Relaxed crystal structures

PrH3 (I4/mmm), relaxed in r2SCAN:
{"group": "I4/mmm", "cell": {"a": 3.725, "c": 5.938}, "sites": [["Pr", "2a", 0, 0, 0], ["H", "2b", 0, 0, 0.5], ["H", "4d", 0, 0.5, 0.25]]}

PrH2F (I4/mmm), relaxed in r2SCAN:
{"group": "I4/mmm", "cell": {"a": 3.652, "c": 6.521}, "sites": [["Pr", "2a", 0, 0, 0], ["F", "2b", 0, 0, 0.5], ["H", "4d", 0, 0.5, 0.25]]}

PrHF2 (I4/mmm), relaxed in r2SCAN:
{"group": "I4/mmm", "cell": {"a": 3.742, "c": 6.666}, "sites": [["Pr", "2a", 0, 0, 0], ["H", "2b", 0, 0, 0.5], ["F", "4d", 0, 0.5, 0.25]]}

LiReAl2 (I4/mmm), relaxed in r2SCAN:
{"group": "I4/mmm", "cell": {"a": 3.733, "c": 7.831}, "sites": [["Re", "2a", 0, 0, 0], ["Li", "2b", 0, 0, 0.5], ["Al", "4d", 0, 0.5, 0.25]]}

MgMoAl2 (I4/mmm), relaxed in r2SCAN:
{"group": "I4/mmm", "cell": {"a": 3.876, "c": 8.317}, "sites": [["Mo", "2a", 0, 0, 0], ["Mg", "2b", 0, 0, 0.5], ["Al", "4d", 0, 0.5, 0.25]]}

Na2InSb (I4/mmm), relaxed in r2SCAN:
{"group": "I4/mmm", "cell": {"a": 4.624, "c": 9.651}, "sites": [["Sb", "2a", 0, 0, 0], ["In", "2b", 0, 0, 0.5], ["Na", "4d", 0, 0.5, 0.25]]}

AcH3 (Fm-3m), relaxed in r2SCAN:
{"group": "Fm-3m", "cell": {"a": 5.814}, "sites": [["Ac", "4a", 0, 0, 0], ["H", "4b", 0.5, 0.5, 0.5], ["H", "8c", 0.25, 0.25, 0.25]]}

SmH3 (I4/mmm), relaxed in r2SCAN:
{"group": "I4/mmm", "cell": {"a": 3.61, "c": 5.784}, "sites": [["Sm", "2a", 0, 0, 0], ["H", "2b", 0, 0, 0.5], ["H", "4d", 0, 0.5, 0.25]]}

ZrAl2Si (I4/mmm), relaxed in r2SCAN:
{"group": "I4/mmm", "cell": {"a": 3.839, "c": 9.038}, "sites": [["Zr", "2a", 0, 0, 0], ["Si", "2b", 0, 0, 0.5], ["Al", "4d", 0, 0.5, 0.25]]}
